Relaxed crystal structures

Y2Hf2O5Se2 (I4/mmm), relaxed in r2SCAN+rVV10:
{"group": "I4/mmm", "cell": {"a": 3.933, "c": 24.278}, "sites": [["Y", "4e", 0, 0, 0.3339], ["Hf", "4e", 0, 0, 0.0798], ["O", "2a", 0, 0, 0], ["O", "8g", 0, 0.5, 0.1035], ["Se", "4e", 0, 0, 0.2068]]}

LiHfON (P4/mmm), relaxed in r2SCAN+rVV10:
{"group": "P4/mmm", "cell": {"a": 3.121, "c": 4.176}, "sites": [["Li", "1a", 0, 0, 0], ["Hf", "1d", 0.5, 0.5, 0.5], ["O", "1c", 0.5, 0.5, 0], ["N", "1b", 0, 0, 0.5]]}

LiHfON (I41md), relaxed in r2SCAN+rVV10:
{"group": "I4_1md", "cell": {"a": 4.22, "c": 9.757}, "sites": [["Hf", "4a", 0, 0, 0], ["Li", "4a", 0, 0, 0.4674], ["N", "4a", 0, 0, 0.2122], ["O", "4a", 0, 0, 0.7638]]}
